Relaxed crystal structures

K2TeO4 (P21/c), relaxed in r2SCAN:
{"group": "P2_1/c", "cell": {"a": 6.201, "b": 8.01, "c": 12.228, "beta": 116.07}, "sites": [["K", "4e", 0.0025, 0.0104, 0.2376], ["K", "4e", 0.2986, 0.6967, 0.0861], ["Te", "4e", 0.3422, 0.2246, 0.0735], ["O", "4e", 0.1718, 0.1235, 0.6146], ["O", "4e", 0.2467, 0.2541, 0.4101], ["O", "4e", 0.2835, 0.0185, 0.1157], ["O", "4e", 0.3359, 0.7337, 0.8499]]}

RbKTeO4 (Ama2), relaxed in r2SCAN:
{"group": "Ama2", "cell": {"a": 8.365, "b": 10.687, "c": 6.533}, "sites": [["Rb", "4b", 0.25, 0.1914, 0], ["K", "4a", 0, 0, 0.492], ["Te", "4b", 0.25, 0.3452, 0.484], ["O", "4b", 0.25, 0.4365, 0.7207], ["O", "4b", 0.25, 0.4537, 0.2675], ["O", "8c", 0.0748, 0.2454, 0.4677]]}

Rb3K(TeO3)2 (P-3m1), relaxed in r2SCAN:
{"group": "P-3m1", "cell": {"a": 6.443, "c": 7.476}, "sites": [["Rb", "1a", 0, 0, 0], ["Rb", "2d", "1/3", "2/3", 0.366], ["K", "1b", 0, 0, 0.5], ["Te", "2d", "1/3", "2/3", 0.8377], ["O", "6i", 0.1859, 0.8141, 0.7236]]}

RbK3(TeO3)2 (P-3), relaxed in r2SCAN:
{"group": "P-3", "cell": {"a": 6.354, "c": 7.24}, "sites": [["Rb", "1a", 0, 0, 0], ["K", "1b", 0, 0, 0.5], ["K", "2d", "1/3", "2/3", 0.3782], ["Te", "2d", "1/3", "2/3", 0.8434], ["O", "6g", 0.1049, 0.3842, 0.7253]]}

K2Te2O5 (C2/c), relaxed in r2SCAN:
{"group": "C2/c", "cell": {"a": 16.441, "b": 7.59, "c": 5.925, "beta": 68.38}, "sites": [["K", "8f", 0.1838, 0.6723, 0.3203], ["Te", "8f", 0.0755, 0.1542, 0.4126], ["O", "4e", 0, 0.2673, 0.25], ["O", "8f", 0.1409, -0.012, 0.6494], ["O", "8f", 0.1556, 0.3314, 0.361]]}

K2Te2O5 (P21/c), relaxed in r2SCAN:
{"group": "P2_1/c", "cell": {"a": 7.737, "b": 15.233, "c": 5.481, "beta": 94.2}, "sites": [["K", "4e", 0.1188, 0.1816, 0.2371], ["K", "4e", 0.3726, 0.0676, 0.7674], ["Te", "4e", 0.1201, 0.5623, 0.7514], ["Te", "4e", 0.4157, 0.6835, 0.194], ["O", "4e", 0.0518, 0.146, 0.7273], ["O", "4e", 0.1431, 0.5609, 0.4166], ["O", "4e", 0.317, 0.6357, 0.8363], ["O", "4e", 0.4339, 0.0906, 0.2678], ["O", "4e", 0.4449, 0.245, 0.0026]]}
